Relaxed structures from a DFT study of Al substituting for Ru at the asymmetric 35.4° grain boundary (1 -4 1)/(-11 -4 5) (Σ27) in CsCl-type RuAl

They can include metastable forms and reference structures, such as a clean host or a free molecule. Learned potentials proposed many of the starting structures, and made any amorphous part.

A form of the boundary (Al135Ru127), relaxed in r2SCAN:
262
Lattice="9.8936 0 -0.001 -4.4971 11.4477 -0.0035 -5.2566 4.0913 31.5026" pbc="T T T"
Al 0 0 0
Ru 4.947 0 0
Ru 6.754 3.801 0.002
Ru -1.36 7.636 0
Al 3.585 7.66 0.021
Al -0.892 2.733 0.693
Ru 4.054 2.738 0.711
Al 0.901 6.581 0.695
Ru 5.839 6.573 0.693
Ru -2.254 10.395 0.703
Al 2.691 10.398 0.719
Ru 1.357 1.69 1.406
Al 6.291 1.695 1.425
Al -1.796 5.504 1.389
Ru 3.159 5.501 1.375
Ru 4.94 9.348 1.426
Al -0.009 9.357 1.412
Al 3.59 0.639 2.133
Ru 8.541 0.641 2.132
Ru 0.459 4.424 2.074
Al 5.412 4.414 2.09
Al -2.713 8.267 2.101
Ru 2.221 8.287 2.109
Al 2.701 3.371 2.8
Ru 7.655 3.373 2.812
Ru -0.442 7.217 2.761
Al 4.487 7.22 2.782
Al -3.603 11.083 2.844
Ru 1.328 11.061 2.84
Al 1.825 6.089 3.428
Al 0.022 2.317 3.534
Ru 6.742 6.115 3.471
Ru -1.397 9.975 3.526
Al 3.529 10.013 3.549
Ru 4.938 2.326 3.6
Al -0.85 5.044 4.135
Al 7.201 1.279 4.248
Ru 4.068 5.053 4.177
Al 0.854 9.029 4.233
Ru 5.812 8.973 4.196
Ru 2.27 1.3 4.283
Al -1.836 7.834 4.806
Ru 3.084 7.859 4.855
Al 6.305 3.937 4.951
Ru 1.442 3.987 4.977
Al -0.095 11.63 4.984
Ru -4.986 11.658 5.038
Ru 0.493 6.838 5.434
Al 5.375 6.848 5.402
Al -2.721 10.674 5.646
Ru -1.309 2.944 5.67
Al 3.731 2.946 5.791
Ru 2.129 10.697 5.793
Ru -2.267 5.692 6.19
Al 2.719 5.774 6.222
Al 4.281 9.588 6.213
Al 0.934 1.757 6.354
Ru -0.648 9.488 6.391
Ru 5.881 1.677 6.537
Al 0.042 4.833 6.805
Al 1.819 8.475 6.993
Al -0.666 7.32 7.425
Ru -1.292 12.348 7.386
Al 3.898 12.336 7.386
Ru 4.184 7.518 7.511
Al 5.608 5.47 7.607
Al 7.23 3.428 7.664
Ru 2.077 3.535 7.698
Ru -4.089 10.543 7.881
Al 0.562 10.686 8.02
Al -3.167 8.09 8.336
Ru 4.53 3.495 8.642
Ru -1.82 5.703 8.755
Al 3.213 5.692 8.822
Ru 2.852 10.644 8.935
Ru 0.974 1.536 9.023
Al 5.938 1.464 9.118
Al -0.275 3.668 9.073
Al -2.064 10.737 9.268
Ru -0.764 8.554 9.465
Al 4.241 8.641 9.65
Al 0.471 6.33 9.905
Ru 5.498 6.363 9.858
Ru -1.721 1.969 10.095
Al 3.216 1.912 10.17
Ru 1.909 4.138 10.181
Al 6.756 4.144 10.206
Al -4.881 11.234 10.406
Ru 0.101 11.225 10.388
Ru -3.448 9.091 10.66
Al 1.464 9.081 10.661
Ru 2.765 6.877 10.936
Al -2.152 6.894 11.027
Al 4.168 4.657 11.225
Ru -0.821 4.654 11.272
Ru 5.433 2.445 11.392
Al 0.476 2.438 11.463
Al 2.345 11.732 11.546
Ru -2.624 11.755 11.601
Ru 3.667 9.583 11.842
Al -1.26 9.573 11.879
Ru 0.082 7.411 12.125
Al 5.037 7.406 12.131
Al 1.408 5.227 12.447
Ru 6.37 5.182 12.429
Al -2.198 2.943 12.564
Ru 2.758 2.976 12.582
Ru -5.348 12.228 12.803
Al -0.395 12.225 12.798
Al -3.973 10.066 13.02
Ru 0.986 10.082 13.014
Ru -2.631 7.888 13.308
Al 2.321 7.886 13.283
Ru 3.673 5.688 13.534
Al -1.263 5.708 13.559
Ru 0.051 3.48 13.793
Al 5.004 3.477 13.768
Al -3.095 12.733 13.973
Ru 1.863 12.733 13.97
Ru -1.736 10.564 14.221
Al 3.211 10.551 14.224
Al -0.376 8.379 14.44
Ru 4.564 8.377 14.448
Al -3.982 6.188 14.731
Ru 0.972 6.192 14.734
Ru -2.621 3.977 14.932
Al 2.322 3.993 14.928
Al -5.784 13.23 15.173
Ru -0.844 13.237 15.162
Al 0.519 11.042 15.374
Ru -4.43 11.052 15.391
Al -3.095 8.86 15.639
Ru 1.861 8.853 15.623
Ru -1.725 6.675 15.882
Al 3.232 6.669 15.866
Al -0.382 4.486 16.131
Ru 4.567 4.476 16.113
Ru 0.981 2.292 16.342
Al 5.921 2.298 16.331
Al -2.186 11.535 16.577
Ru 2.758 11.551 16.573
Ru -0.835 9.336 16.771
Al 4.119 9.341 16.774
Al 0.513 7.149 17.065
Ru -4.428 7.152 17.056
Al -3.074 4.977 17.281
Ru 1.873 4.965 17.284
Ru -1.726 2.795 17.534
Al 3.232 2.795 17.531
Ru 0.086 12.048 17.711
Al -4.867 12.052 17.736
Al 1.4 9.82 17.945
Ru -3.537 9.84 17.971
Al -2.184 7.642 18.222
Ru 2.767 7.64 18.196
Ru -0.849 5.446 18.491
Al 4.109 5.462 18.485
Al 0.531 3.303 18.706
Ru 5.485 3.3 18.702
Ru -2.621 12.552 18.922
Al 2.335 12.585 18.941
Ru -6.233 10.346 19.075
Al -1.271 10.301 19.057
Al -4.901 8.122 19.374
Ru 0.055 8.118 19.379
Al 1.397 5.956 19.625
Ru -3.53 5.945 19.662
Ru 2.761 3.773 19.903
Al -2.208 3.796 19.959
Al -0.339 13.091 20.041
Ru -5.296 13.083 20.112
Ru 0.958 10.875 20.232
Al -4.031 10.871 20.28
Al 2.289 8.634 20.478
Ru -2.629 8.651 20.569
Al -1.327 6.448 20.844
Ru 3.585 6.437 20.844
Ru 0.036 4.303 21.116
Al 5.018 4.294 21.098
Al -6.619 11.385 21.298
Ru -1.772 11.39 21.323
Al -3.079 13.617 21.335
Ru 1.858 13.56 21.409
Ru -5.361 9.165 21.647
Al -0.334 9.198 21.6
Al -4.104 6.887 21.854
Ru 0.9 6.975 22.04
Al 2.201 4.791 22.236
Al 0.412 11.86 22.431
Al -5.801 14.064 22.387
Ru -0.837 13.992 22.482
Ru -2.715 4.884 22.569
Al -3.076 9.836 22.683
Ru 1.957 9.825 22.75
Ru -4.393 12.033 22.863
Al 3.303 7.438 23.169
Al -0.425 4.843 23.485
Ru 4.226 4.985 23.623
Ru -1.94 11.993 23.807
Al -7.093 12.1 23.84
Al -5.471 10.058 23.898
Ru -4.047 8.01 23.993
Al -3.761 3.193 24.119
Ru 1.428 3.18 24.119
Al 0.803 8.208 24.079
Al -1.682 7.054 24.512
Al 0.095 10.695 24.699
Ru -5.744 13.852 24.968
Ru 0.785 6.04 25.114
Al -0.797 13.771 25.151
Al -4.144 5.94 25.292
Al -2.583 9.754 25.283
Ru 2.404 9.836 25.315
Ru -1.992 4.831 25.712
Al -3.594 12.582 25.713
Ru 1.445 12.584 25.835
Al 2.858 4.854 25.858
Al -5.238 8.68 26.103
Ru -0.356 8.69 26.071
Al 0.232 3.898 26.521
Ru 5.122 3.87 26.467
Ru -1.305 11.541 26.528
Ru -2.947 7.669 26.649
Al -6.168 11.591 26.553
Al 1.972 7.695 26.699
Ru -2.133 14.229 27.222
Al -0.717 6.499 27.272
Ru -5.675 6.556 27.308
Ru -3.931 10.476 27.327
Al -7.064 14.249 27.256
Al 0.987 10.484 27.369
Ru -4.801 13.203 27.905
Al -3.392 5.515 27.955
Ru 1.534 5.553 27.979
Ru -6.605 9.413 28.033
Al 0.115 13.211 27.971
Al -1.688 9.439 28.077
Al 3.74 4.445 28.661
Ru -1.191 4.467 28.664
Al -4.35 8.308 28.722
Ru 0.579 8.311 28.744
Ru -7.518 12.155 28.692
Al -2.565 12.157 28.704
Ru -2.084 7.241 29.396
Al 2.85 7.262 29.403
Al -5.276 11.114 29.414
Ru -0.322 11.105 29.43
Ru -8.404 14.887 29.373
Al -3.454 14.889 29.371
Ru -4.803 6.18 30.079
Al 0.145 6.171 30.093
Ru -3.022 10.028 30.13
Al 1.933 10.025 30.116
Al -6.155 13.833 30.079
Ru -1.22 13.838 30.099
Al -2.554 5.13 30.785
Ru 2.39 5.133 30.802
Al -0.764 8.948 30.809
Ru -5.702 8.955 30.811
Ru -3.917 12.79 30.793
Al 1.029 12.795 30.811
Al -3.448 7.868 31.483
